Relaxed structures: I41/a CaMoO4(112) on Fd-3m Si(111)

1 cell of CaMoO4(112) on 4 of Si(111), with [11-1] along [1-21]; the film is strained by +4.3% and −1.4% in the plane and −0.8% along its normal. The learned potential PET-MAD placed the film on the substrate, for up to three pairs of terminations. DFT then relaxed up to 6 Å on each side of the interface, with the rest of the substrate held and the rest of the film rigid, and the same atoms of each slab alone.

The interface (12 Ca, 4 H, 12 Mo, 48 O and 64 Si atoms), relaxed in r2SCAN+rVV10:
140
Lattice="0 6.6516 0 -7.6806 0 0 0 0 57.6" pbc="T T F"
H -7.669 0.006 6.939
H -3.829 0.006 6.939
H -5.749 3.332 6.939
H -1.909 3.332 6.939
Si -7.672 0.004 8.433
Si -3.832 0.004 8.433
Si -5.752 3.33 8.433
Si -1.912 3.33 8.433
Si -5.753 1.111 9.189
Si -1.913 1.111 9.189
Si -7.673 4.437 9.189
Si -3.833 4.437 9.189
Si -5.751 1.112 11.538
Si -1.911 1.112 11.538
Si -7.671 4.438 11.538
Si -3.831 4.438 11.538
Si -7.671 2.22 12.317
Si -3.831 2.22 12.317
Si -5.751 5.546 12.317
Si -1.911 5.546 12.317
Si -3.84 2.217 14.664
Si 0 2.217 14.664
Si -5.76 5.543 14.664
Si -1.92 5.543 14.664
Si -3.84 0 15.448
Si 0 0 15.448
Si -5.76 3.326 15.448
Si -1.92 3.326 15.448
Si -3.84 0 17.8
Si 0 0 17.8
Si -5.76 3.326 17.8
Si -1.92 3.326 17.8
Si -5.76 1.109 18.584
Si -1.92 1.109 18.584
Si -3.84 4.434 18.584
Si 0 4.434 18.584
Si -5.76 1.109 20.936
Si -1.92 1.109 20.936
Si -3.84 4.434 20.936
Si 0 4.434 20.936
Si -3.84 2.217 21.719
Si 0 2.217 21.719
Si -5.76 5.543 21.719
Si -1.92 5.543 21.719
Si -3.84 2.217 24.071
Si 0 2.217 24.071
Si -5.76 5.543 24.071
Si -1.92 5.543 24.071
Si -3.84 0 24.855
Si 0 0 24.855
Si -5.76 3.326 24.855
Si -1.92 3.326 24.855
Si -3.834 0.016 27.224
Si -0.028 0.017 27.213
Si -5.742 3.309 27.204
Si -1.933 3.316 27.202
Si -7.675 4.426 27.89
Si -5.778 1.089 28.02
Si -3.838 4.45 27.982
Si -1.93 1.132 28.091
Si -0.025 4.476 30.193
Si -3.759 4.495 30.32
Si -5.8 1.051 30.401
Si -1.937 1.083 30.504
Si -7.67 2.314 31.075
Si -3.923 2.31 31.132
Si -5.784 5.401 31.157
Si -1.816 5.489 31.299
O -3.994 0.021 32.327
O -7.505 2.451 32.805
O -4.113 2.639 32.804
O -6.14 5.018 32.775
Ca -7.679 0.141 33.716
Mo -5.869 3.195 33.71
Ca -2.078 3.577 33.758
Mo -3.818 0.354 33.984
O -2.24 1.245 34.126
O -5.535 1.057 34.397
O -3.461 5.352 34.564
O -0.33 4.766 34.953
O -5.37 3.587 35.335
O -0.448 0.934 35.975
O -2.275 3.168 36.123
O -3.557 0.646 36.42
Mo -1.988 1.518 36.685
Ca -5.869 1.594 36.717
Mo -0.086 4.917 36.718
Ca -3.92 4.884 36.764
O -6.281 5.867 36.934
O -7.405 3.333 37.416
O -1.58 5.563 37.476
O -4.32 2.893 38.022
O -1.714 1.594 38.444
O -4.428 5.63 38.95
O -6.225 1.173 39.084
O -7.375 5.239 39.523
Mo -3.973 2.936 39.769
Ca -0.14 2.904 39.757
Mo -5.9 6.217 39.759
Ca -2.053 6.247 39.771
O -2.495 3.91 40.009
O -3.647 1.327 40.44
O -5.444 3.517 40.585
O -0.48 0.91 41.084
O -5.555 6.262 41.506
O -0.587 3.647 42.012
O -2.384 5.842 42.147
O -3.535 3.256 42.585
Ca -3.98 0.921 42.819
Mo -0.132 0.953 42.831
Mo -2.06 4.234 42.821
Ca -5.894 4.265 42.833
O -6.335 1.927 43.071
O -7.488 5.995 43.502
O -1.604 1.534 43.647
O -4.32 5.579 44.146
O -1.714 4.28 44.568
O -4.445 1.635 45.087
O -6.242 3.861 45.208
O -7.392 1.295 45.69
Mo -5.909 2.261 45.894
Ca -2.05 2.302 45.933
Ca -0.205 5.587 45.895
Mo -4.025 5.661 45.887
O -2.549 6.617 46.148
O -3.645 4.059 46.549
O -5.544 6.202 46.656
O -0.467 3.615 47.22
O -5.516 2.299 47.633
O -0.67 6.32 48.184
O -2.603 1.911 48.276
Ca -6.163 0.229 48.781
Ca -3.957 3.753 48.831
O -3.761 6.026 48.779
Mo -2.201 0.299 48.956
Mo -0.164 3.664 48.993
O -6.353 4.626 49.362
O -7.464 2.052 49.561
O -1.667 4.199 49.741
O -1.997 0.516 50.617

The strained slab of I41/a CaMoO4(112) alone (12 Ca, 12 Mo and 48 O atoms), relaxed in r2SCAN+rVV10:
72
Lattice="0 6.6516 0 -7.6806 0 0 0 0 32" pbc="T T F"
O -4.06 0.042 6.691
O -4.398 2.987 7.568
O -6.259 5.154 7.739
O -7.377 2.575 7.948
Mo -5.89 3.542 8.318
Mo -3.859 0.248 8.356
Ca -7.572 0.316 8.506
O -2.298 1.173 8.54
Ca -2.104 3.444 8.464
O -3.451 5.283 9.026
O -5.391 0.863 9.137
O -0.529 4.892 9.666
O -5.586 3.587 10.09
O -0.502 0.983 10.64
O -2.402 3.134 10.748
O -3.5 0.576 11.144
Mo -2.023 1.528 11.405
Ca -5.849 1.607 11.404
Ca -4.002 4.894 11.367
Mo -0.14 4.933 11.405
O -6.338 5.895 11.621
O -7.499 3.33 12.088
O -1.602 5.564 12.213
O -4.338 2.915 12.727
O -1.733 1.615 13.149
O -4.446 5.652 13.655
O -6.243 1.195 13.789
O -7.393 5.261 14.228
Ca -0.158 2.926 14.462
Mo -3.991 2.958 14.474
Mo -5.919 6.239 14.464
Ca -2.072 6.269 14.476
O -2.513 3.932 14.714
O -3.666 1.349 15.144
O -5.462 3.539 15.29
O -0.498 0.932 15.789
O -5.573 6.284 16.21
O -0.605 3.669 16.717
O -2.402 5.864 16.851
O -3.553 3.278 17.29
Ca -3.999 0.944 17.524
Mo -0.15 0.975 17.536
Ca -5.912 4.287 17.538
Mo -2.078 4.256 17.526
O -6.354 1.949 17.776
O -7.506 6.018 18.206
O -1.622 1.556 18.352
O -4.338 5.601 18.851
O -1.733 4.302 19.273
O -4.463 1.657 19.792
O -6.26 3.883 19.913
O -7.41 1.317 20.395
Mo -5.927 2.283 20.599
Ca -2.068 2.324 20.637
Ca -0.223 5.609 20.6
Mo -4.043 5.683 20.592
O -2.567 6.639 20.853
O -3.663 4.081 21.253
O -5.562 6.224 21.361
O -0.485 3.637 21.925
O -5.534 2.321 22.337
O -0.688 6.342 22.889
O -2.621 1.933 22.981
Ca -6.181 0.251 23.486
Ca -3.976 3.775 23.536
O -3.779 6.048 23.484
Mo -2.219 0.321 23.661
Mo -0.182 3.687 23.698
O -6.371 4.648 24.067
O -7.482 2.074 24.266
O -1.686 4.221 24.446
O -2.015 0.538 25.322
